Relaxed point defects in Ca3BN3 (P4/mmm)

Each is one defect in a periodic cell, named by the atoms that it adds and removes. Nearby atoms may have rearranged, and its site needn't be the most stable one. Unless it was free, the lattice is the bulk crystal's, which may come from another functional.

N in place of one Ca atom (B8Ca23N25, charge +1), loosely relaxed in r2SCAN:
56
Lattice="-7.0952 -7.0952 0 7.0952 -7.0952 0 0 -7.0952 8.1073" pbc="T T T"
Ca 3.67 -10.513 0.045
Ca 6.942 -7.239 0.049
Ca -0.155 -10.511 0.052
Ca -3.427 -7.239 0.054
N 1.761 -12.424 0.403
N 1.753 -12.421 1.544
Ca 1.764 -5.321 2.222
Ca -1.703 -12.419 2.286
Ca 1.76 -8.962 2.29
Ca -1.792 -8.873 2.283
Ca 5.306 -8.87 2.288
Ca -5.334 -8.786 2.287
Ca -1.88 -5.323 2.286
N -0.143 -14.321 2.724
N -3.582 -10.67 2.706
N -0.14 -10.524 2.721
N 3.658 -10.522 2.72
N -3.439 -7.223 2.724
N 0.006 -7.081 2.703
N 3.511 -7.083 2.705
N 0.003 -3.573 2.705
B -3.593 -10.679 4.048
B 0.017 -7.069 4.046
B 3.501 -7.071 4.048
B 0.014 -3.582 4.048
B -0.064 -14.242 4.056
B -0.061 -10.602 4.054
B 3.58 -10.599 4.053
B -3.519 -7.144 4.057
N 0.027 -17.784 5.403
N -3.606 -14.152 5.403
N -0.026 -14.204 5.41
N 3.539 -14.202 5.41
N -3.607 -10.69 5.403
N -0.023 -10.64 5.408
N 3.543 -10.636 5.406
N 0.029 -7.055 5.401
Ca 1.76 -12.422 5.678
Ca -1.789 -15.969 5.78
Ca 1.76 -15.979 5.831
Ca -5.336 -12.42 5.804
Ca -1.801 -12.422 5.832
Ca 5.316 -12.424 5.834
Ca -1.792 -8.876 5.787
Ca 1.76 -8.867 5.834
N 1.75 -12.418 8.038
N -1.676 -19.52 8.094
N 1.762 -16.086 8.098
N -1.789 -15.971 8.066
N -5.339 -15.85 8.096
Ca 0.01 -14.18 8.078
Ca 3.503 -14.17 8.077
N -1.897 -12.42 8.096
Ca 0.008 -10.661 8.082
Ca 3.507 -10.666 8.085
N -1.793 -8.873 8.08

N in place of one Ca atom (B8Ca23N25, charge -1, atomic moments summing to 1.2 μB), loosely relaxed in r2SCAN:
56
Lattice="-7.0952 -7.0952 0 7.0952 -7.0952 0 0 -7.0952 8.1073" pbc="T T T"
Ca -3.549 -10.652 0.019
Ca 0.012 -7.088 0.019
Ca 3.533 -7.089 0.018
Ca -0.001 -3.557 0.02
Ca -0.02 -14.216 0.103
N -1.703 -12.424 0.052
Ca -0.028 -10.623 0.101
Ca 3.573 -10.622 0.101
N 1.772 -8.949 0.051
N -5.322 -8.803 0.053
Ca -3.53 -7.12 0.102
N -1.849 -5.329 0.056
N 1.772 -12.418 0.868
Ca 1.772 -5.325 2.191
Ca -1.665 -12.415 2.322
Ca 1.772 -8.979 2.325
Ca -1.775 -8.871 2.263
Ca 5.318 -8.872 2.266
Ca -5.325 -8.761 2.326
Ca -1.886 -5.321 2.327
N -3.575 -10.673 2.673
N 0.024 -7.073 2.673
N 3.52 -7.071 2.673
N 0.025 -3.579 2.675
N -0.147 -14.337 2.833
N -0.147 -10.498 2.837
N 3.69 -10.5 2.834
N -3.402 -7.244 2.835
B -3.548 -10.643 4.013
B -0.005 -7.099 4.014
B 3.548 -7.098 4.014
B -0.003 -3.549 4.016
B -0.053 -14.241 4.158
B -0.052 -10.594 4.161
B 3.594 -10.595 4.159
B -3.497 -7.147 4.16
N -0.01 -17.731 5.366
N -3.54 -14.199 5.364
N -3.542 -10.634 5.363
N -0.013 -7.105 5.364
N 0.004 -14.182 5.509
N 3.54 -14.183 5.511
Ca -5.323 -12.418 5.538
N 0.007 -10.651 5.512
N 3.536 -10.651 5.51
Ca -1.776 -15.969 5.849
Ca 1.772 -12.42 5.753
Ca 1.773 -15.965 5.904
Ca -1.779 -12.417 5.908
Ca 5.321 -12.418 5.907
Ca -1.777 -8.873 5.851
Ca 1.772 -8.866 5.905
N -5.323 -12.42 7.72
N -1.777 -15.962 8.094
N 1.774 -12.412 8.053
N -1.775 -8.864 8.094

N in place of one Ca atom (B8Ca23N25, charge -3), relaxed in r2SCAN:
56
Lattice="-7.0952 -7.0952 0 7.0952 -7.0952 0 0 -7.0952 8.1073" pbc="T T T"
Ca -3.539 -10.633 0.036
Ca -0.012 -7.109 0.031
Ca 3.558 -7.108 0.03
Ca -0.012 -3.534 0.036
Ca 0.106 -14.09 0.082
N -1.726 -12.416 0.061
Ca 0.11 -10.754 0.081
Ca 3.435 -10.757 0.081
N 1.771 -8.919 0.057
N -5.32 -8.829 0.064
Ca -3.658 -6.99 0.085
N -1.82 -5.324 0.061
N 1.77 -12.429 0.831
Ca -1.775 -8.867 2.241
Ca 5.32 -8.864 2.241
Ca 1.773 -5.32 2.168
Ca -1.626 -12.413 2.316
Ca 1.772 -9.018 2.308
Ca -5.325 -8.708 2.32
Ca -1.931 -5.318 2.314
N -3.572 -10.673 2.63
N 0.03 -7.071 2.628
N 3.514 -7.069 2.626
N 0.023 -3.578 2.63
N -0.169 -14.353 2.895
N -0.168 -10.472 2.898
N 3.71 -10.473 2.896
N -3.382 -7.259 2.896
B -3.531 -10.628 3.972
B -0.017 -7.115 3.969
B 3.562 -7.114 3.967
B -0.018 -3.533 3.972
B -0.065 -14.252 4.216
B 3.609 -14.253 4.217
B -0.063 -10.582 4.218
B 3.605 -10.581 4.215
N -0.045 -17.698 5.318
N -3.503 -14.241 5.311
N -3.504 -10.603 5.317
N -0.047 -7.146 5.313
Ca -5.323 -12.419 5.487
N 0.011 -14.178 5.563
N 3.532 -14.179 5.564
N 0.013 -10.658 5.565
N 3.53 -10.658 5.562
Ca 1.772 -12.419 5.799
Ca -1.776 -15.972 5.883
Ca 1.773 -16.001 5.922
Ca -1.81 -12.423 5.926
Ca 5.353 -12.423 5.925
Ca -1.775 -8.873 5.878
Ca 1.773 -8.837 5.93
N -5.326 -12.422 7.553
N -1.778 -15.967 8.106
N 1.772 -12.421 8.07
N -1.776 -8.871 8.104

N in place of one Ca atom (B8Ca23N25, charge -5), loosely relaxed in r2SCAN:
56
Lattice="-7.0952 -7.0952 0 7.0952 -7.0952 0 0 -7.0952 8.1073" pbc="T T T"
N 1.119 -13.089 0.038
N 2.109 -12.085 0.049
N -1.786 -8.907 0.005
Ca -3.669 -7.08 0.041
N 1.736 -5.371 0.018
Ca 3.519 -3.576 0.003
Ca -1.725 -12.546 2.138
Ca -1.872 -8.89 2.234
Ca 1.763 -8.948 2.206
Ca 5.318 -8.835 2.208
Ca -5.516 -8.688 2.176
Ca -1.871 -5.349 2.229
Ca 1.764 -5.307 2.223
Ca 1.623 -12.581 2.259
N -0.039 -7.13 2.483
N -3.556 -7.12 2.646
N -3.549 -10.704 2.713
N -0.036 -10.686 2.676
N 3.572 -10.602 2.714
N 3.461 -7.121 2.725
N -0.04 -3.572 2.732
N -0.259 -14.246 2.972
B -0.009 -7.136 3.82
B 3.179 -14.198 4.018
B -0.005 -10.676 4.024
B -3.547 -10.668 4.057
B 3.536 -10.636 4.06
B 3.479 -7.12 4.068
B -0.003 -3.575 4.077
B 0.221 -14.218 4.258
N 0.009 -7.128 5.151
N 0.002 -17.795 5.426
N -3.592 -14.2 5.416
N 3.648 -14.22 5.351
N -3.503 -10.642 5.403
N -0.005 -10.649 5.371
N 3.543 -10.634 5.406
N -0.039 -14.222 5.623
Ca 1.806 -15.965 5.826
Ca 1.812 -12.466 5.845
Ca -1.773 -15.979 5.876
Ca -1.783 -12.452 5.852
Ca 5.374 -12.541 5.91
Ca -1.727 -8.807 5.884
Ca 1.681 -8.814 5.945
Ca -5.425 -12.535 5.969
Ca 0.017 -17.865 8.104
N 1.778 -15.933 8.106
Ca -0.011 -14.215 8.083
Ca 3.542 -14.2 8.057
N -1.741 -12.418 8.092
N 5.077 -12.329 8.071
Ca -0.002 -10.66 8.101
Ca -3.476 -10.579 8.076
N 1.866 -9.107 8.096
N -1.836 -8.963 8.098

N in place of one Ca atom (B8Ca23N25, charge -2, atomic moments summing to 0.6 μB), loosely relaxed in r2SCAN:
56
Lattice="-7.0952 -7.0952 0 7.0952 -7.0952 0 0 -7.0952 8.1073" pbc="T T T"
Ca -3.552 -10.648 0.023
N -1.776 -8.872 0.003
Ca 0.001 -7.092 0.021
Ca 3.553 -7.104 0.018
Ca -0.011 -3.541 0.023
Ca 0.07 -14.122 0.084
N -1.716 -12.409 0.062
Ca 0.018 -10.663 0.083
Ca 3.471 -10.718 0.091
N 1.762 -8.929 0.062
N -5.315 -8.817 0.067
Ca -3.566 -7.081 0.092
N -1.837 -5.332 0.065
N 1.763 -12.423 0.827
Ca 1.774 -5.322 2.183
Ca -1.642 -12.424 2.323
Ca 1.781 -9 2.323
Ca -1.773 -8.868 2.267
Ca 5.32 -8.868 2.25
Ca -5.332 -8.735 2.33
Ca -1.903 -5.312 2.325
N -3.572 -10.672 2.639
N 0.029 -7.073 2.638
N 3.515 -7.068 2.656
N 0.028 -3.581 2.66
N -3.396 -7.246 2.848
N -0.164 -14.355 2.882
N -0.151 -10.49 2.851
N 3.71 -10.479 2.88
B -3.537 -10.634 3.98
B -0.012 -7.109 3.98
B 3.554 -7.105 3.996
B -0.009 -3.542 4.001
B -0.063 -14.252 4.203
B -0.054 -10.59 4.174
B 3.605 -10.584 4.201
B -3.495 -7.149 4.172
N -0.024 -17.718 5.349
N -3.527 -14.215 5.344
N -3.515 -10.61 5.327
N -0.04 -7.135 5.326
N 3.533 -14.18 5.521
Ca -5.323 -12.418 5.509
N 0.011 -10.656 5.524
N 3.534 -10.652 5.55
N 0.006 -14.181 5.552
Ca 1.771 -12.418 5.785
Ca -1.777 -15.968 5.864
Ca 1.777 -15.985 5.915
Ca -1.794 -12.415 5.921
Ca 5.338 -12.427 5.918
Ca -1.777 -8.875 5.868
Ca 1.766 -8.851 5.92
N -5.322 -12.423 7.626
N 1.774 -12.42 8.071
N -1.775 -8.868 8.103

N in place of one Ca atom (B8Ca23N25, charge -4, atomic moments summing to 0.6 μB), loosely relaxed in r2SCAN:
56
Lattice="-7.0952 -7.0952 0 7.0952 -7.0952 0 0 -7.0952 8.1073" pbc="T T T"
N 1.087 -13.061 0.014
Ca -0.07 -10.668 0.004
N 1.763 -8.896 0.002
N 1.729 -5.359 0.014
N -5.016 -5.053 0.034
Ca 3.508 -3.584 -0.001
Ca -3.569 -7.158 0.059
Ca -1.735 -12.532 2.162
Ca 1.756 -8.929 2.213
Ca 5.331 -8.83 2.206
Ca -5.486 -8.723 2.202
Ca -1.873 -5.356 2.238
Ca 1.762 -5.319 2.224
Ca 1.619 -12.596 2.276
Ca -1.863 -8.888 2.253
N -0.031 -7.128 2.48
N -3.562 -10.702 2.712
N -0.03 -10.687 2.677
N 3.56 -10.607 2.711
N -3.556 -7.119 2.657
N 3.462 -7.123 2.728
N -0.037 -3.579 2.729
N -0.249 -14.244 2.97
B 0 -7.129 3.816
B 3.183 -14.184 4.031
B -0.001 -10.681 4.025
B -3.563 -10.675 4.057
B 3.528 -10.64 4.056
B 3.483 -7.115 4.07
B 0 -3.577 4.073
B 0.216 -14.211 4.262
N 0.025 -7.131 5.147
N 0.006 -17.796 5.422
N -3.593 -14.201 5.418
N 3.648 -14.212 5.366
N -3.529 -10.664 5.403
N -0.001 -10.648 5.37
N 3.537 -10.626 5.402
N -0.036 -14.218 5.627
Ca -1.765 -15.968 5.845
Ca 1.806 -15.96 5.832
Ca -1.773 -12.456 5.849
Ca 1.806 -12.471 5.837
Ca -5.413 -12.527 5.921
Ca 5.377 -12.538 5.9
Ca -1.729 -8.811 5.885
Ca 1.692 -8.827 5.932
Ca 3.543 -14.198 8.048
N -1.788 -15.983 8.103
Ca 0.007 -14.213 8.078
N -1.773 -12.441 8.097
N 5.123 -12.305 8.076
Ca -3.484 -10.587 8.088
Ca -0.007 -10.642 8.104
N -1.846 -8.962 8.097
N 1.889 -9.048 8.103

Ca in place of one N atom (B8Ca25N23, charge +1), relaxed in r2SCAN:
56
Lattice="-7.0952 -7.0952 0 7.0952 -7.0952 0 0 -7.0952 8.1073" pbc="T T T"
N -1.846 -8.85 0.044
N -1.756 -5.337 0.037
N 1.728 -8.9 0.061
N 5.289 -8.923 0.114
N -5.333 -8.837 0.062
Ca -3.492 -7.138 0.05
Ca -0.164 -10.323 0.331
Ca 6.956 -7.429 0.371
Ca 1.687 -5.371 2.059
Ca -1.828 -12.401 2.256
Ca 1.774 -8.882 2.324
Ca -1.842 -5.341 2.274
Ca 1.74 -12.445 2.444
Ca 5.237 -8.973 2.367
Ca -5.255 -8.948 2.38
Ca -1.866 -8.806 2.41
N 3.51 -7.116 2.626
N -0.014 -7.093 2.657
N -0.038 -3.601 2.668
N -0.069 -14.243 2.796
N 3.478 -10.673 2.802
N -0.054 -10.637 2.758
N -3.604 -7.052 2.751
N -3.693 -10.873 2.969
B 3.639 -7.205 3.962
B 0.018 -7.057 3.999
B 0 -3.598 4.007
B -0.036 -14.236 4.141
B -0.05 -10.591 4.109
B 3.511 -10.618 4.143
B -3.538 -7.274 4.108
B -3.281 -10.216 4.182
Ca -4.715 -12.166 4.713
N -3.426 -14.233 5.304
N 0.073 -7.004 5.344
N 0.089 -17.8 5.352
N 0.006 -14.215 5.482
N 3.515 -14.152 5.462
N 0.053 -10.598 5.451
N 3.545 -10.592 5.487
N -3.436 -10.562 5.575
Ca 1.752 -12.424 5.802
Ca 5.108 -12.432 5.769
Ca -1.734 -15.985 5.873
Ca 1.826 -15.991 5.884
Ca -1.743 -12.379 5.885
Ca -1.76 -8.818 5.85
Ca 1.779 -8.795 5.885
Ca 0.603 -19.53 6.876
N -1.421 -19.518 8.02
N 1.865 -12.418 8.016
Ca -3.495 -10.608 8.04
Ca 3.515 -14.266 8.085
Ca -0.035 -14.173 8.094
Ca -0.017 -10.672 8.091
Ca 3.493 -10.585 8.066

Ca in place of one N atom (B8Ca25N23, charge +3), loosely relaxed in r2SCAN:
56
Lattice="-7.0952 -7.0952 0 7.0952 -7.0952 0 0 -7.0952 8.1073" pbc="T T T"
N -5.325 -8.865 0.02
Ca -0.06 -7.079 0.004
Ca 3.599 -7.078 0.004
Ca 0.048 -3.555 0.001
N -1.74 -12.412 0.064
N -1.836 -8.839 0.082
N 5.377 -8.844 0.078
N -1.807 -5.312 0.064
Ca 3.903 -10.511 0.339
Ca -0.371 -10.506 0.35
Ca 1.768 -5.287 2.112
Ca -1.803 -12.443 2.338
Ca -5.327 -8.857 2.263
Ca 1.772 -8.892 2.255
Ca -1.75 -5.346 2.337
Ca 1.772 -12.402 2.395
Ca -1.885 -8.808 2.366
Ca 5.426 -8.81 2.362
N -3.574 -10.645 2.692
N 0.037 -7.092 2.679
N 3.504 -7.089 2.682
N 0.021 -3.55 2.685
N 0.031 -14.143 2.761
N -0.03 -10.611 2.771
N 3.573 -10.61 2.768
N -3.587 -7.048 2.76
B -3.604 -10.684 4.03
B -0.093 -7.241 4.007
B 3.638 -7.243 4.009
B 0.05 -3.589 4.023
B -0.013 -14.167 4.106
B 3.554 -14.167 4.104
B -0.046 -10.644 4.12
B 3.587 -10.643 4.116
Ca -5.319 -12.883 5.039
N 0.095 -17.85 5.371
N -3.476 -14.363 5.355
N 3.581 -14.204 5.45
N -3.652 -10.756 5.378
N -0.074 -7.265 5.353
N -0.036 -14.202 5.452
N -0.047 -10.693 5.461
N 3.587 -10.692 5.458
Ca 1.773 -15.734 5.75
Ca 1.772 -12.401 5.829
Ca -1.737 -16.044 5.896
Ca -1.817 -12.455 5.902
Ca 5.359 -12.451 5.902
Ca 1.771 -8.972 5.878
Ca -1.813 -8.945 5.894
Ca 1.762 -18.154 6.956
N 1.77 -16.238 8.047
N 1.774 -12.502 8.047
Ca -3.513 -14.265 8.099
Ca 3.498 -10.647 8.105
Ca -0.041 -7.171 8.099

Ca in place of one N atom (B8Ca25N23, charge +5), loosely relaxed in r2SCAN:
56
Lattice="-7.0952 -7.0952 0 7.0952 -7.0952 0 0 -7.0952 8.1073" pbc="T T T"
N -1.586 -12.412 0.043
N -5.325 -8.767 0.02
N -1.973 -5.314 0.047
N -1.828 -8.807 0.085
N 5.377 -8.811 0.081
Ca -0.373 -10.434 0.352
Ca 3.914 -10.428 0.366
Ca 1.772 -5.268 2.044
Ca -1.765 -12.427 2.347
Ca 1.772 -8.89 2.257
Ca -5.325 -8.82 2.301
Ca -1.887 -8.8 2.399
Ca 5.432 -8.792 2.398
Ca -1.789 -5.332 2.356
Ca 1.771 -12.373 2.51
N -3.569 -10.64 2.675
N 0.036 -7.068 2.683
N 3.504 -7.067 2.683
N 0.015 -3.545 2.682
N 0.048 -14.115 2.795
N -0.012 -10.609 2.786
N 3.555 -10.609 2.79
N -3.598 -7.023 2.792
B -3.618 -10.692 4.015
B -0.093 -7.221 4.013
B 3.632 -7.22 4.013
B 0.065 -3.598 4.023
B 0.001 -14.171 4.143
B 3.541 -14.174 4.14
B -0.041 -10.638 4.137
B 3.582 -10.638 4.14
Ca -5.327 -12.814 4.721
N 0.153 -17.905 5.368
N -3.523 -14.311 5.36
N -3.704 -10.808 5.36
N -0.035 -7.217 5.359
N -0.034 -14.232 5.488
N 3.573 -14.234 5.485
N -0.055 -10.681 5.479
N 3.594 -10.682 5.482
Ca 1.768 -15.851 5.818
Ca 1.769 -12.425 5.813
Ca 1.771 -8.934 5.846
Ca -1.737 -16.033 5.877
Ca -1.844 -12.444 5.859
Ca 5.385 -12.441 5.863
Ca -1.82 -8.938 5.874
Ca 1.779 -18.459 6.983
N 1.77 -12.485 8.019
N 1.773 -16.531 8.066
Ca -3.45 -14.336 8.098
Ca -0.109 -14.127 8.09
Ca 3.651 -14.13 8.095
Ca 0.032 -10.615 8.085
Ca 3.514 -10.615 8.086
Ca -0.105 -7.236 8.096

Ca in place of one N atom (B8Ca25N23, charge -1), loosely relaxed in r2SCAN:
56
Lattice="-7.0952 -7.0952 0 7.0952 -7.0952 0 0 -7.0952 8.1073" pbc="T T T"
N -1.77 -8.891 0.015
N -1.754 -5.29 0.03
N -1.667 -12.458 0.197
N 5.416 -8.816 0.184
Ca -1.456 -14.199 1.813
Ca 1.804 -8.829 2.237
Ca -1.768 -8.73 2.243
Ca 1.81 -5.365 2.235
Ca 1.718 -12.43 2.253
Ca -5.368 -8.855 2.252
Ca -1.775 -5.464 2.255
Ca -1.823 -11.801 2.435
Ca 5.278 -9.492 2.422
N 3.47 -7.098 2.638
N 0.034 -10.413 2.749
N -3.576 -7.1 2.73
N 0.012 -7.097 2.713
N 3.423 -10.809 2.777
N -3.674 -10.477 2.78
N 0.031 -3.789 2.766
B -3.217 -14.192 3.982
B -0.257 -14.184 4.126
B 3.555 -14.194 4.077
B 3.5 -10.76 4.121
B 0.036 -10.577 4.096
B -3.599 -10.525 4.124
B 0.009 -7.093 4.052
B 0.029 -3.638 4.109
N -3.551 -14.194 5.347
N 3.614 -14.191 5.423
N 0.02 -10.566 5.445
N 0.003 -7.096 5.397
N 0.027 -17.818 5.453
N 0.019 -14.191 5.537
N 3.592 -10.705 5.455
N -3.501 -10.583 5.457
Ca -1.709 -15.899 5.762
Ca 1.694 -15.918 5.768
Ca -1.711 -12.482 5.768
Ca 1.699 -12.472 5.763
Ca -5.212 -12.414 5.758
Ca 1.878 -8.882 5.758
Ca 5.339 -12.416 5.971
Ca -1.756 -8.874 5.959
Ca 0.251 -7.104 7.799
N -5.268 -15.955 8.046
Ca -3.495 -14.187 8.014
Ca 0.006 -14.196 8.004
N -5.283 -12.424 8.045
Ca 0.044 -17.694 8.07
N 1.818 -15.977 8.068
Ca 3.432 -14.189 8.074
N 1.808 -12.402 8.067
Ca -3.561 -10.688 8.055
Ca 0.049 -10.682 8.069
Ca 3.537 -10.608 8.058

Ca in place of one N atom (B8Ca25N23, charge -3), loosely relaxed in r2SCAN:
56
Lattice="-7.0952 -7.0952 0 7.0952 -7.0952 0 0 -7.0952 8.1073" pbc="T T T"
N -1.853 -8.861 0.046
Ca -0.036 -7.087 0.037
N -1.773 -5.33 0.042
N -5.332 -8.855 0.079
N 1.757 -8.873 0.051
N 5.318 -8.943 0.086
Ca -3.5 -7.135 0.105
Ca -0.133 -10.319 0.278
Ca 6.972 -7.455 0.4
Ca 1.723 -5.415 2.07
Ca -1.792 -12.389 2.278
Ca 5.271 -9.056 2.401
Ca -5.245 -9.014 2.409
Ca 1.749 -8.899 2.362
Ca -1.789 -8.825 2.435
Ca -1.752 -5.322 2.353
Ca 1.771 -12.402 2.484
N 0.006 -7.072 2.59
N 3.568 -7.138 2.596
N -0.048 -10.703 2.746
N -3.579 -7.055 2.727
N -0.038 -14.257 2.793
N 3.436 -10.666 2.786
N 0.162 -3.648 2.797
N -3.638 -10.9 2.976
B 3.624 -7.16 3.942
B 0.076 -7.419 3.96
B -0.043 -14.258 4.138
B 3.741 -10.585 4.133
B 6.782 -10.62 4.123
B -0.012 -10.312 4.105
B -3.53 -7.374 4.082
B -3.335 -10.188 4.187
Ca -4.939 -12.061 4.72
N -3.456 -14.168 5.282
N 0.042 -6.841 5.251
N 3.511 -14.133 5.43
N 0.163 -17.765 5.473
N -0.013 -14.203 5.476
N 0.006 -10.673 5.46
N 3.45 -10.591 5.491
N -3.452 -10.55 5.572
Ca 5.111 -12.381 5.688
Ca -1.754 -16.019 5.828
Ca 1.739 -12.385 5.781
Ca -1.712 -8.797 5.803
Ca 1.717 -8.778 5.819
Ca 1.805 -15.981 5.883
Ca -1.785 -12.357 5.862
Ca 0.508 -19.573 6.886
N -1.514 -19.547 8.046
N 1.842 -12.423 8.006
Ca 3.5 -10.606 8.01
Ca 3.544 -14.246 8.072
Ca -0.004 -10.68 8.062
Ca -3.496 -10.608 8.059

Ca in place of one N atom (B8Ca25N23, charge +4, atomic moments summing to 0.3 μB), loosely relaxed in r2SCAN:
56
Lattice="-7.0952 -7.0952 0 7.0952 -7.0952 0 0 -7.0952 8.1073" pbc="T T T"
N -1.674 -12.406 0.045
N -5.321 -8.825 0.014
Ca -3.487 -7.192 0.006
N -1.871 -5.31 0.046
Ca -0.069 -0.106 0.003
N -1.843 -8.824 0.085
N 5.377 -8.825 0.082
Ca -0.373 -10.462 0.346
Ca 3.914 -10.468 0.34
Ca 1.771 -5.284 2.061
Ca -1.789 -12.439 2.336
Ca 1.77 -8.888 2.255
Ca -5.327 -8.85 2.273
Ca -1.766 -5.342 2.335
Ca 1.772 -12.393 2.433
Ca -1.883 -8.804 2.384
Ca 5.427 -8.805 2.38
N -3.573 -10.649 2.709
N 0.039 -7.081 2.693
N 3.504 -7.081 2.694
N 0.021 -3.555 2.705
N 0.039 -14.133 2.77
N -0.02 -10.614 2.77
N 3.563 -10.611 2.769
N -3.592 -7.038 2.768
B -3.61 -10.691 4.049
B -0.085 -7.222 4.023
B 3.629 -7.224 4.023
B 0.056 -3.596 4.044
B -0.006 -14.173 4.116
B 3.547 -14.174 4.115
B -0.04 -10.643 4.118
B 3.582 -10.64 4.118
Ca -5.321 -12.819 4.83
N 0.126 -17.882 5.391
N -3.512 -14.318 5.37
N -3.683 -10.788 5.396
N -0.04 -7.219 5.37
N -0.036 -14.221 5.462
N 3.578 -14.225 5.46
N -0.048 -10.684 5.461
N 3.588 -10.681 5.46
Ca 1.77 -15.808 5.779
Ca 1.773 -12.418 5.813
Ca -1.742 -16.031 5.887
Ca -1.825 -12.445 5.879
Ca 5.364 -12.445 5.879
Ca -1.806 -8.936 5.888
Ca 1.769 -8.944 5.861
Ca 1.765 -18.324 7.013
N 1.771 -12.502 8.022
N 1.772 -16.371 8.051
Ca -0.082 -14.16 8.102
Ca 3.622 -14.154 8.102
Ca 0.043 -10.633 8.097
Ca 3.498 -10.638 8.096

Ca in place of one N atom (B8Ca25N23, charge -2, atomic moments summing to 0.4 μB), loosely relaxed in r2SCAN:
56
Lattice="-7.0952 -7.0952 0 7.0952 -7.0952 0 0 -7.0952 8.1073" pbc="T T T"
N -1.847 -8.85 0.038
N 1.748 -8.855 0.046
Ca -0.029 -7.082 0.005
N -1.767 -5.33 0.042
Ca -0.008 -3.582 0.008
N 5.304 -8.949 0.108
N -5.335 -8.84 0.079
Ca -3.502 -7.137 0.065
Ca -0.131 -10.331 0.223
Ca 6.956 -7.456 0.405
Ca 1.72 -5.429 2.062
Ca -1.8 -12.403 2.269
Ca 1.786 -8.888 2.345
Ca -1.78 -5.3 2.343
Ca 1.784 -12.426 2.447
Ca 5.262 -9.05 2.417
Ca -5.255 -9.002 2.403
Ca -1.823 -8.816 2.395
N -0.028 -7.097 2.605
N 3.579 -7.122 2.612
N -0.052 -10.661 2.738
N -3.575 -7.063 2.726
N -0.036 -14.246 2.806
N 3.427 -10.676 2.782
N 0.184 -3.661 2.791
N -3.608 -10.859 2.95
B 0.123 -7.197 3.962
B 3.558 -7.174 3.967
B 6.783 -10.651 4.117
B -0.034 -10.561 4.095
B 3.698 -10.593 4.133
B -3.516 -7.329 4.084
B -0.043 -14.245 4.151
B -3.256 -10.176 4.171
Ca -4.89 -11.991 4.676
N -3.46 -14.146 5.311
N -0.038 -6.993 5.309
N 3.506 -14.136 5.434
N 0.003 -10.634 5.445
N 0.18 -17.819 5.468
N -0.02 -14.198 5.49
N 3.445 -10.594 5.495
N -3.433 -10.538 5.556
Ca 5.112 -12.366 5.715
Ca -1.76 -16.018 5.823
Ca 1.747 -12.399 5.792
Ca 1.756 -8.769 5.828
Ca 1.799 -15.988 5.888
Ca -1.801 -12.365 5.883
Ca -1.746 -8.795 5.854
Ca 0.547 -19.618 6.865
N -1.48 -19.551 8.049
N 1.845 -12.412 8.006
Ca 3.495 -10.584 8.027
Ca 3.543 -14.256 8.083
Ca -3.496 -10.598 8.065

B in place of one N atom (B9Ca24N23, charge -2), relaxed in r2SCAN:
56
Lattice="-7.0952 -7.0952 0 7.0952 -7.0952 0 0 -7.0952 8.1073" pbc="T T T"
N -1.8 -8.894 0.009
N 1.8 -8.891 0.007
Ca 0 -7.098 0.03
N -1.792 -5.299 0.008
N 1.795 -5.299 0.009
Ca -1.781 -12.408 2.246
Ca 1.783 -12.406 2.248
Ca -1.774 -8.868 2.237
Ca 1.774 -8.869 2.234
Ca -1.777 -5.32 2.238
Ca 1.777 -5.318 2.237
Ca -5.312 -8.877 2.25
Ca 5.313 -8.875 2.251
N -3.545 -10.641 2.714
N -0.001 -10.562 2.667
N 3.547 -10.642 2.71
N -3.465 -7.097 2.671
N 0 -7.095 2.695
N 3.467 -7.097 2.669
N -0.001 -3.632 2.677
B 0.001 -14.188 2.917
B -0.001 -10.629 4.012
B -3.531 -7.098 4.015
B 0 -7.095 4.037
B 3.532 -7.097 4.013
B 0 -3.564 4.021
B -3.546 -10.641 4.058
B 3.548 -10.642 4.055
B 0.001 -14.192 4.441
N 0 -17.756 5.368
N -3.567 -14.192 5.361
N 3.567 -14.193 5.363
N -3.547 -10.641 5.401
N -0.001 -10.623 5.36
N 3.548 -10.642 5.397
N 0 -7.097 5.381
Ca -1.722 -15.914 5.824
Ca 1.723 -15.915 5.823
N 0.001 -14.192 5.828
Ca -1.722 -12.47 5.819
Ca 1.723 -12.469 5.82
Ca -5.318 -12.415 5.823
Ca 5.318 -12.416 5.823
Ca -1.775 -8.873 5.825
Ca 1.776 -8.874 5.825
Ca 0 -17.734 8.094
Ca -3.544 -14.187 8.092
Ca 3.547 -14.186 8.092
N -5.318 -12.411 8.06
N 5.317 -12.411 8.058
Ca -3.548 -10.646 8.066
Ca 0.001 -10.642 8.09
Ca 3.549 -10.648 8.063
N -1.783 -8.875 8.059
N 1.785 -8.877 8.06
Ca -0.001 -7.098 8.106
